Relaxed structures: Fm-3m TaC(100) on P42/mnm CoF2(110)

2 cells of TaC(100) on 1 of CoF2(110), with [011] along [001]; the film is strained by +4.0% and +0.9% in the plane and −0.5% along its normal. The learned potential PET-MAD placed the film on the substrate, for up to three pairs of terminations. DFT then relaxed up to 6 Å on each side of the interface, with the rest of the substrate held and the rest of the film rigid, and the same atoms of each slab alone.

The interface (12 C, 12 Co, 24 F and 12 Ta atoms), relaxed in r2SCAN+rVV10:
60
Lattice="3.1789 0 0 0 6.5501 0 0 0 46.08" pbc="T T F"
F 0.004 6.546 6.909
Co 1.594 0.004 8.03
F 1.594 2.069 8.056
F 1.592 4.491 8.076
Co 0.004 3.278 8.273
F 0.001 0.012 9.467
F 0.001 3.269 10.23
Co 3.178 0 11.454
F 1.588 1.29 11.503
Co 1.591 3.274 11.537
F 1.589 5.258 11.497
F 0 3.275 12.792
F 0 0 13.492
Co 1.589 0 14.779
F 1.589 1.988 14.779
Co 0 3.275 14.779
F 1.589 4.562 14.779
F 0 0 16.067
F 0 3.275 16.767
Co 0 0 18.055
F 1.589 1.287 18.055
Co 1.589 3.275 18.055
F 1.589 5.263 18.055
F 0 3.275 19.342
F 0 0 20.042
Co 0.001 3.27 21.328
F 1.59 4.55 21.34
F 1.59 1.989 21.365
Co 1.59 6.543 21.369
F 0.001 6.537 22.662
F 0.001 3.305 23.338
Co 1.59 3.308 24.594
F 1.59 1.306 24.706
F 1.59 5.306 24.726
Co 0.001 0.035 24.761
F 0.001 3.288 25.897
C 1.591 1.615 27.954
Ta 0.001 3.275 28.034
C 1.591 4.934 27.959
Ta 0.001 6.549 28.072
C 0.001 0.001 30.155
Ta 1.591 1.711 30.206
C 0.002 3.275 30.17
Ta 1.591 4.841 30.209
C 1.589 1.615 32.41
Ta 3.178 3.264 32.356
C 1.589 4.919 32.41
Ta 3.178 6.539 32.381
C 0.005 0.019 34.605
Ta 1.595 1.657 34.605
C 0.005 3.294 34.605
Ta 1.595 4.932 34.605
Ta 0.007 0.018 36.766
C 1.597 1.656 36.837
Ta 0.007 3.293 36.766
C 1.597 4.931 36.837
Ta 1.599 1.659 38.881
Ta 1.599 4.934 38.881
C 0.01 0.019 39.089
C 0.01 3.294 39.089

The strained slab of Fm-3m TaC(100) alone (12 C and 12 Ta atoms), relaxed in r2SCAN+rVV10:
24
Lattice="3.1789 0 0 0 6.5501 0 0 0 25.6" pbc="T T F"
C 1.589 1.643 7.221
C 1.589 4.918 7.221
Ta 3.178 0.005 7.406
Ta 3.178 3.28 7.406
C 3.178 0.005 9.46
Ta 1.589 1.643 9.516
C 3.178 3.28 9.46
Ta 1.589 4.918 9.516
Ta 3.178 0.007 11.662
C 1.589 1.645 11.709
Ta 3.178 3.282 11.662
C 1.589 4.92 11.709
C 3.178 0.006 13.902
Ta 1.589 1.643 13.902
C 3.178 3.281 13.902
Ta 1.589 4.918 13.902
Ta 0.001 0.004 16.064
C 1.591 1.643 16.134
Ta 0.001 3.279 16.064
C 1.591 4.918 16.134
Ta 1.593 1.645 18.179
Ta 1.593 4.92 18.179
C 0.004 0.005 18.387
C 0.004 3.28 18.387
